Relaxed structures: Pm-3m VTc(110) on Fm-3m TaN(100)

3 cells of VTc(110) on 4 of TaN(100), with [1-10] along [001]; the film is strained by +3.3% and −2.6% in the plane and −0.7% along its normal. The learned potential PET-MAD placed the film on the substrate, for up to three pairs of terminations. DFT then relaxed up to 6 Å on each side of the interface, with the rest of the substrate held and the rest of the film rigid, and the same atoms of each slab alone.

The interface (24 N, 24 Ta, 18 Tc and 18 V atoms), relaxed in r2SCAN+rVV10:
84
Lattice="3.1032 3.1032 0 -6.2063 6.2063 0 0 0 38.4" pbc="T T F"
N -0.277 3.003 7.148
N 2.826 3.003 7.148
N -3.381 6.106 7.148
N -0.277 6.106 7.148
Ta 1.272 1.448 7.509
Ta -1.831 4.551 7.509
Ta 1.272 4.551 7.509
Ta -1.831 7.654 7.509
Ta -0.238 3.025 9.434
Ta 2.865 3.025 9.434
Ta -3.341 6.128 9.434
Ta -0.238 6.128 9.434
N 1.314 1.476 9.685
N -1.789 4.58 9.685
N 1.314 4.58 9.685
N -1.789 7.683 9.685
N -0.301 3.011 11.689
N 2.802 3.011 11.689
N -3.404 6.114 11.689
N -0.301 6.114 11.689
Ta 1.259 1.462 11.9
Ta -1.844 4.565 11.9
Ta 1.259 4.565 11.9
Ta -1.844 7.668 11.9
Ta -0.064 6.096 13.918
Ta -3.346 9.011 13.907
N 1.058 1.477 13.973
Ta -0.442 3.029 14.017
N 1.332 4.329 14.007
N -1.84 4.793 13.98
Ta -3.374 6.303 14.019
N -1.577 7.641 14.003
Ta 1.383 1.394 16.081
N 2.8 3.037 16.14
Ta -1.758 4.442 16.052
Ta 1.239 4.624 16.118
Ta -1.916 7.68 16.099
N -0.202 2.928 16.249
N -0.333 6.151 16.198
N -3.317 6.022 16.252
N 1.309 1.411 18.187
N -1.791 4.527 18.272
N 1.344 4.48 18.265
N -1.834 7.666 18.286
Ta -0.238 6.076 18.486
Ta -0.246 2.966 18.597
Ta -3.346 6.077 18.594
Ta 2.856 2.974 18.866
Tc -1.806 4.534 20.584
V 0.861 4.969 20.747
V -1.381 7.21 20.72
Tc 0.309 2.412 20.991
Tc -3.936 6.656 20.988
V 2.843 2.98 21.304
Tc -0.257 6.084 22.799
V -0.798 3.524 22.891
V -2.824 5.548 22.879
Tc 1.771 4.054 23.08
Tc -2.286 8.112 23.073
V 1.294 1.428 23.165
Tc -1.809 4.533 25.044
Tc 0.248 2.475 25.127
V 2.845 2.981 25.149
V 0.762 5.065 25.073
Tc -3.865 6.589 25.124
V -1.277 7.104 25.07
V 1.294 1.429 27.204
V -0.774 3.498 27.204
Tc 1.812 4.015 27.205
V -2.843 5.567 27.204
Tc -0.257 6.084 27.205
Tc -2.326 8.153 27.205
Tc 0.261 2.463 29.293
V 2.847 2.981 29.315
Tc -1.808 4.532 29.293
V 0.778 5.05 29.315
Tc -3.877 6.601 29.293
V -1.291 7.119 29.315
V 1.3 1.427 31.332
V -0.769 3.496 31.332
Tc 1.816 4.017 31.298
V -2.838 5.565 31.332
Tc -0.253 6.085 31.298
Tc -2.322 8.154 31.298

The strained slab of Pm-3m VTc(110) alone (18 Tc and 18 V atoms), relaxed in r2SCAN+rVV10:
36
Lattice="3.1032 3.1032 0 -6.2063 6.2063 0 0 0 24" pbc="T T F"
Tc 0.294 2.5 6.815
V 2.881 3.017 6.816
Tc -1.774 4.569 6.815
V 0.812 5.085 6.816
Tc -3.843 6.638 6.815
V -1.257 7.154 6.816
V 1.329 1.466 8.803
V -0.74 3.534 8.803
Tc 1.846 4.051 8.824
V -2.809 5.603 8.803
Tc -0.223 6.12 8.824
Tc -2.291 8.189 8.824
Tc 0.294 2.5 10.93
V 2.88 3.017 10.935
Tc -1.775 4.569 10.93
V 0.812 5.086 10.935
Tc -3.843 6.638 10.93
V -1.257 7.154 10.935
V 1.329 1.465 13.039
V -0.74 3.534 13.039
Tc 1.846 4.051 13.04
V -2.809 5.603 13.039
Tc -0.223 6.12 13.04
Tc -2.292 8.188 13.04
Tc 0.295 2.499 15.128
Tc -1.774 4.568 15.128
Tc -3.843 6.637 15.128
V 2.881 3.017 15.15
V 0.812 5.086 15.15
V -1.257 7.155 15.15
Tc 1.85 4.053 17.133
Tc -0.219 6.121 17.133
Tc -2.288 8.19 17.133
V 1.334 1.463 17.167
V -0.735 3.532 17.167
V -2.804 5.601 17.167
